Relaxed crystal structures

Cu3VSe4 (P-43m), relaxed in PBEsol:
{"group": "P-43m", "cell": {"a": 5.509}, "sites": [["Cu", "3c", 0, 0.5, 0.5], ["V", "1b", 0.5, 0.5, 0.5], ["Se", "4e", 0.254, 0.254, 0.254]]}

Cu3NbSe4 (I-42m), relaxed in r2SCAN:
{"group": "I-42m", "cell": {"a": 5.602, "c": 11.105}, "sites": [["Nb", "2a", 0, 0, 0], ["Cu", "2b", 0, 0, 0.5], ["Cu", "4d", 0, 0.5, 0.25], ["Se", "8i", 0.2517, 0.2517, 0.127]]}

BaCu2SnSe4 (Ama2), relaxed in PBEsol:
{"group": "Ama2", "cell": {"a": 11.008, "b": 11.132, "c": 6.697}, "sites": [["Ba", "4a", 0, 0, 0], ["Cu", "8c", 0.1296, 0.2224, 0.3946], ["Sn", "4b", 0.25, 0.3502, 0.8978], ["Se", "4b", 0.25, 0.0637, 0.2436], ["Se", "4b", 0.25, 0.3924, 0.2741], ["Se", "8c", 0.068, 0.2418, 0.7372]]}
